Relaxed structures: Fm-3m Au(111) on Fm-3m Al(111)

12 cells of Au(111) on 13 of Al(111), with [1-21] along [3-41]; the film is strained by +0.7% and +0.7% in the plane and −1.0% along its normal. The learned potential PET-MAD placed the film on the substrate, for up to three pairs of terminations. DFT then relaxed up to 6 Å on each side of the interface, with the rest of the substrate held and the rest of the film rigid, and the same atoms of each slab alone.

The interface (Al78Au60), relaxed in r2SCAN+rVV10:
138
Lattice="-2.8127 9.7434 0 -7.0317 -7.3076 0 0 0 38.4" pbc="T T F"
Al -7.033 -4.069 7.595
Al -4.221 -4.069 7.595
Al -8.44 -1.633 7.595
Al -5.627 -1.633 7.595
Al -2.814 -1.633 7.595
Al -7.033 0.803 7.595
Al -4.221 0.803 7.595
Al -1.408 0.803 7.595
Al -8.44 3.239 7.595
Al -5.627 3.239 7.595
Al -2.814 3.239 7.595
Al -4.221 5.675 7.595
Al -2.814 8.111 7.595
Al -7.03 -5.688 9.914
Al -5.624 -3.252 9.914
Al -7.03 -0.816 9.914
Al -4.217 -0.816 9.914
Al -1.405 -0.816 9.914
Al -8.436 1.62 9.914
Al -5.624 1.62 9.914
Al -2.811 1.62 9.914
Al -7.03 4.056 9.914
Al -4.217 4.056 9.914
Al -1.405 4.056 9.914
Al -5.624 6.492 9.914
Al -2.811 6.492 9.914
Al -5.625 -4.872 12.21
Al -7.032 -2.436 12.21
Al -4.219 -2.436 12.21
Al -8.438 0 12.21
Al -5.625 0 12.21
Al -2.813 0 12.21
Al 0 0 12.21
Al -7.032 2.436 12.21
Al -4.219 2.436 12.21
Al -1.406 2.436 12.21
Al -5.625 4.872 12.21
Al -2.813 4.872 12.21
Al -4.219 7.308 12.21
Al -7.032 -4.06 14.507
Al -4.219 -4.06 14.507
Al -8.438 -1.624 14.507
Al -5.625 -1.624 14.507
Al -2.813 -1.624 14.507
Al -7.032 0.812 14.507
Al -4.219 0.812 14.507
Al -1.406 0.812 14.507
Al -8.438 3.248 14.507
Al -5.625 3.248 14.507
Al -2.813 3.248 14.507
Al -4.219 5.684 14.507
Al -2.813 8.12 14.507
Al -5.661 -3.234 16.833
Al -7.048 -0.796 16.791
Al -4.246 -0.809 16.799
Al -1.411 -0.813 16.804
Al -8.443 1.635 16.814
Al -5.641 1.625 16.787
Al -2.838 1.607 16.815
Al -4.25 4.05 16.771
Al -7.057 4.074 16.808
Al -1.442 4.053 16.808
Al -5.65 6.512 16.779
Al -2.818 6.499 16.769
Al -7.058 -5.681 16.858
Al -2.893 4.829 18.994
Al -5.679 4.961 19.012
Al -4.16 7.302 19.01
Al -7.088 -2.47 19.091
Al -4.177 -2.374 19.114
Al -8.435 -0.082 19.073
Al -5.651 0.002 19.131
Al -2.805 0.004 19.102
Al -7.075 2.489 19.093
Al -4.341 2.479 19.098
Al -5.675 -4.796 19.163
Al -9.803 2.421 19.152
Al -1.501 2.393 19.158
Au -6.983 -1.008 21.229
Au -4.132 -0.646 21.244
Au -5.908 1.605 21.243
Au -8.252 3.413 21.241
Au -7.397 -3.933 21.251
Au -4.673 -3.576 21.31
Au -1.383 0.466 21.258
Au -9.285 0.841 21.277
Au -3.114 2.604 21.317
Au -5.321 4.317 21.415
Au -2.617 5.387 21.435
Au -4.898 7.171 21.412
Au -7.084 -5.715 23.645
Au -6.362 -2.863 23.672
Au -3.612 -2.075 23.738
Au -8.473 -0.795 23.738
Au -5.678 -0.038 23.67
Au -2.886 0.785 23.665
Au -7.79 1.972 23.655
Au -4.945 2.767 23.745
Au -2.1 3.639 23.743
Au -7.101 4.768 23.734
Au -3.614 8.534 23.726
Au -4.273 5.646 23.778
Au -5.88 -4.508 26.053
Au -7.99 -2.478 26.053
Au -5.177 -1.667 26.053
Au -2.365 -0.855 26.053
Au -7.287 0.363 26.053
Au -4.474 1.175 26.053
Au -1.661 1.987 26.053
Au -9.396 2.393 26.053
Au -6.584 3.205 26.053
Au -3.771 4.017 26.053
Au -5.88 6.047 26.053
Au -3.068 6.859 26.053
Au -7.516 -4.103 28.399
Au -4.703 -3.291 28.399
Au -6.813 -1.261 28.399
Au -4 -0.449 28.399
Au -1.187 0.363 28.399
Au -8.922 0.769 28.399
Au -6.11 1.581 28.399
Au -3.297 2.393 28.399
Au -8.219 3.61 28.399
Au -5.407 4.422 28.399
Au -2.594 5.234 28.399
Au -4.703 7.264 28.399
Au -7.047 -5.729 30.798
Au -6.344 -2.887 30.798
Au -3.531 -2.075 30.798
Au -8.454 -0.857 30.798
Au -5.641 -0.045 30.798
Au -2.828 0.767 30.798
Au -7.75 1.985 30.798
Au -4.938 2.797 30.798
Au -2.125 3.609 30.798
Au -7.047 4.827 30.798
Au -4.235 5.639 30.798
Au -3.531 8.481 30.798

The strained slab of Fm-3m Au(111) alone (Au60), relaxed in r2SCAN+rVV10:
60
Lattice="-2.8127 9.7434 0 -7.0317 -7.3076 0 0 0 23.04" pbc="T T F"
Au -7.582 -4.086 6.825
Au -4.77 -3.273 6.825
Au -6.879 -1.243 6.825
Au -4.066 -0.431 6.825
Au -1.252 0.38 6.825
Au -8.987 0.787 6.825
Au -6.174 1.599 6.825
Au -3.362 2.411 6.825
Au -8.284 3.628 6.825
Au -5.471 4.442 6.825
Au -2.659 5.253 6.825
Au -4.769 7.283 6.825
Au -7.099 -5.711 9.199
Au -6.396 -2.869 9.199
Au -3.583 -2.058 9.199
Au -8.505 -0.84 9.199
Au -5.692 -0.028 9.199
Au -2.88 0.784 9.199
Au -7.802 2.002 9.199
Au -4.99 2.814 9.199
Au -2.177 3.627 9.199
Au -7.099 4.844 9.199
Au -4.286 5.656 9.199
Au -3.583 8.498 9.199
Au -5.912 -4.494 11.526
Au -8.021 -2.464 11.526
Au -5.209 -1.652 11.526
Au -2.396 -0.84 11.526
Au -7.318 0.378 11.526
Au -4.505 1.19 11.526
Au -1.693 2.002 11.526
Au -9.428 2.407 11.526
Au -6.615 3.219 11.526
Au -3.802 4.031 11.526
Au -5.912 6.061 11.526
Au -3.099 6.873 11.526
Au -7.547 -4.089 13.871
Au -4.735 -3.277 13.871
Au -6.844 -1.247 13.871
Au -4.032 -0.435 13.871
Au -1.219 0.377 13.871
Au -8.954 0.783 13.871
Au -6.141 1.595 13.871
Au -3.328 2.407 13.871
Au -8.251 3.625 13.871
Au -5.438 4.437 13.871
Au -2.625 5.248 13.871
Au -4.735 7.278 13.871
Au -7.079 -5.714 16.271
Au -6.376 -2.873 16.271
Au -3.563 -2.061 16.271
Au -8.485 -0.843 16.271
Au -5.672 -0.031 16.271
Au -2.86 0.781 16.271
Au -7.782 1.999 16.271
Au -4.969 2.811 16.271
Au -2.156 3.623 16.271
Au -7.079 4.841 16.271
Au -4.266 5.653 16.271
Au -3.563 8.495 16.271
